Relaxed structures: F-43m BeSe(110) on Fm-3m ZrO2(110)

3 cells of BeSe(110) on 3 of ZrO2(110), with [1-1-2] along [1-1-2]; the film is strained by −1.5% and −1.5% in the plane and +0.9% along its normal. The learned potential PET-MAD placed the film on the substrate, for up to three pairs of terminations. DFT then relaxed up to 6 Å on each side of the interface, with the rest of the substrate held and the rest of the film rigid, and the same atoms of each slab alone.

The interface (30 Be, 66 O, 30 Se and 33 Zr atoms), relaxed in r2SCAN+rVV10:
159
Lattice="3.5926 5.0807 0 -7.1852 5.0807 0 0 0 50.4" pbc="T T F"
O -5.389 3.863 6.596
O -1.797 3.863 6.596
O 1.796 3.863 6.596
O -5.389 6.308 6.597
O -1.796 6.308 6.597
O 1.797 6.308 6.597
Zr -3.592 5.079 6.86
Zr 0.001 5.079 6.86
Zr -3.592 10.16 6.86
Zr -1.795 2.539 8.251
Zr -5.387 7.62 8.251
Zr -1.795 7.62 8.251
O 0.001 1.272 8.434
O -3.591 3.796 8.432
O 0.002 3.796 8.432
O -3.592 6.353 8.434
O 0.001 6.353 8.434
O -3.591 8.877 8.432
O -1.796 1.271 10.227
O -5.389 3.819 10.227
O -1.796 3.819 10.227
O 1.797 3.819 10.227
O -5.388 6.352 10.227
O -1.796 6.352 10.227
Zr 0 0 10.3
Zr -3.593 5.081 10.3
Zr 0 5.081 10.3
O 0 1.27 12.016
Zr -1.796 2.54 12.016
Zr 1.796 2.54 12.016
O -3.593 3.81 12.016
O 0 3.81 12.016
O -3.593 6.351 12.016
O 0 6.351 12.016
Zr -1.796 7.621 12.016
O -3.593 8.891 12.016
Zr 0 0 13.812
O -1.796 1.27 13.812
O -5.389 3.811 13.812
O -1.796 3.811 13.812
O 1.796 3.81 13.812
Zr -3.593 5.081 13.812
Zr 0 5.081 13.812
O -5.389 6.351 13.812
O -1.796 6.351 13.812
O 0 1.27 15.608
Zr -1.796 2.54 15.608
Zr 1.796 2.54 15.608
O -3.593 3.81 15.608
O 0 3.81 15.608
O -3.593 6.351 15.608
O 0 6.351 15.608
Zr -1.796 7.621 15.608
O -3.593 8.891 15.608
Zr 0 0 17.405
O -1.796 1.27 17.405
O -5.389 3.811 17.405
O -1.796 3.811 17.405
O 1.796 3.81 17.405
Zr -3.593 5.081 17.405
Zr 0 5.081 17.405
O -5.389 6.351 17.405
O -1.796 6.351 17.405
O 0 1.27 19.201
Zr -1.796 2.54 19.201
Zr 1.796 2.54 19.201
O -3.593 3.81 19.201
O 0 3.81 19.201
O -3.593 6.351 19.201
O 0 6.351 19.201
Zr -1.796 7.621 19.201
O -3.593 8.891 19.201
O -5.388 4.049 20.836
O -1.849 1.412 20.963
O -1.803 3.956 21.003
O 1.796 3.985 21.016
Zr -7.163 5.077 20.968
Zr -3.656 5.103 20.978
Zr 0.026 5.118 21.007
O -5.415 6.545 21.048
O -1.692 6.519 21.083
O -3.478 8.632 22.648
Zr -1.839 2.608 22.678
O -3.652 3.64 22.701
O -0.132 1.138 22.847
O -0.053 3.671 22.784
O -3.611 6.151 22.828
Zr 1.84 2.603 22.857
Zr -1.748 7.392 23.041
O 0.195 6.195 23.055
O 1.838 4.254 24.251
Zr -3.437 10.005 24.384
Zr -3.593 4.917 24.517
O -1.778 8.85 24.546
O -1.849 3.584 24.611
O -1.823 6.106 24.621
O -5.345 6.467 24.598
Zr -0.181 4.804 24.671
O -0.094 0.807 26.119
Be -5.875 6.651 26.094
Se 1.229 3.566 26.979
Se 0.465 6.748 26.999
Se -4.133 5.342 27.146
Be 2.424 5.638 27.216
Be -2.86 3.703 27.598
Se -2.542 7.766 28.891
Be 0.411 3.066 29
Be -0.807 6.472 28.958
Se -0.115 0.925 29.097
Se -1.398 4.314 29.058
Be -5.504 4.714 29.09
Se 1.664 3.487 30.804
Se 0.442 6.86 30.806
Be -3.639 7.358 30.765
Be -2.562 3.907 30.899
Se -4.301 5.232 30.854
Be 2.25 5.602 30.879
Se -0.129 0.962 32.67
Be 0.481 3.083 32.67
Se -1.327 4.349 32.67
Be -5.506 4.776 32.67
Be -0.716 6.47 32.67
Se -2.524 7.737 32.67
Se 1.667 3.503 34.508
Be -2.513 3.93 34.509
Se -4.32 5.196 34.508
Be 2.277 5.623 34.509
Se 0.47 6.89 34.508
Be -3.71 7.317 34.509
Se -0.129 0.962 36.347
Be 0.481 3.083 36.347
Se -1.327 4.349 36.347
Be -5.506 4.776 36.347
Be -0.716 6.47 36.347
Se -2.524 7.737 36.347
Se 1.667 3.503 38.185
Be -2.513 3.93 38.185
Se -4.32 5.196 38.185
Be 2.277 5.623 38.185
Se 0.47 6.89 38.185
Be -3.71 7.317 38.185
Se -0.137 0.958 40.023
Be 0.475 3.08 39.996
Se -1.335 4.345 40.023
Be -5.513 4.774 39.996
Be -0.722 6.467 39.996
Se -2.532 7.733 40.023
Se 1.669 3.501 41.833
Se -4.318 5.194 41.833
Se 0.472 6.888 41.833
Be -2.502 3.932 41.907
Be 2.288 5.625 41.907
Be -3.7 7.319 41.907
Be 0.132 2.956 43.252
Be -5.856 4.649 43.252
Be -1.065 6.343 43.252
Se -0.217 0.927 43.811
Se -1.415 4.315 43.811
Se -2.612 7.702 43.811

The strained slab of F-43m BeSe(110) alone (30 Be and 30 Se atoms), relaxed in r2SCAN+rVV10:
60
Lattice="3.5926 5.0807 0 -7.1852 5.0807 0 0 0 30.24" pbc="T T F"
Se 1.624 3.498 6.726
Se -4.364 5.192 6.726
Se 0.426 6.885 6.726
Be -2.807 3.837 7.28
Be 1.983 5.53 7.28
Be -4.004 7.224 7.28
Be 0.528 3.111 8.629
Be -5.459 4.805 8.629
Be -0.669 6.498 8.629
Se -0.088 0.988 8.709
Se -1.286 4.375 8.709
Se -2.483 7.762 8.709
Se 1.695 3.524 10.518
Be -2.479 3.953 10.549
Se -4.293 5.217 10.518
Be 2.311 5.647 10.549
Se 0.497 6.911 10.518
Be -3.677 7.34 10.549
Se -0.09 0.988 12.363
Be 0.52 3.108 12.363
Se -1.287 4.375 12.363
Be -5.467 4.802 12.363
Be -0.677 6.496 12.363
Se -2.485 7.762 12.363
Se 1.707 3.528 14.201
Be -2.473 3.955 14.201
Se -4.281 5.222 14.201
Be 2.317 5.649 14.201
Se 0.509 6.915 14.201
Be -3.671 7.342 14.201
Se -0.09 0.988 16.039
Be 0.52 3.108 16.04
Se -1.287 4.375 16.039
Be -5.467 4.802 16.04
Be -0.677 6.496 16.04
Se -2.485 7.762 16.039
Se 1.707 3.528 17.878
Be -2.473 3.955 17.878
Se -4.281 5.222 17.878
Be 2.317 5.649 17.878
Se 0.509 6.915 17.878
Be -3.671 7.342 17.878
Se -0.098 0.984 19.715
Be 0.514 3.106 19.688
Se -1.295 4.371 19.715
Be -5.473 4.799 19.688
Be -0.683 6.493 19.688
Se -2.493 7.758 19.715
Se 1.708 3.526 21.526
Se -4.279 5.22 21.526
Se 0.511 6.913 21.526
Be -2.463 3.957 21.599
Be 2.327 5.651 21.599
Be -3.66 7.344 21.599
Be 0.171 2.981 22.945
Be -5.816 4.675 22.945
Be -1.026 6.368 22.945
Se -0.178 0.953 23.504
Se -1.375 4.34 23.504
Se -2.573 7.727 23.504
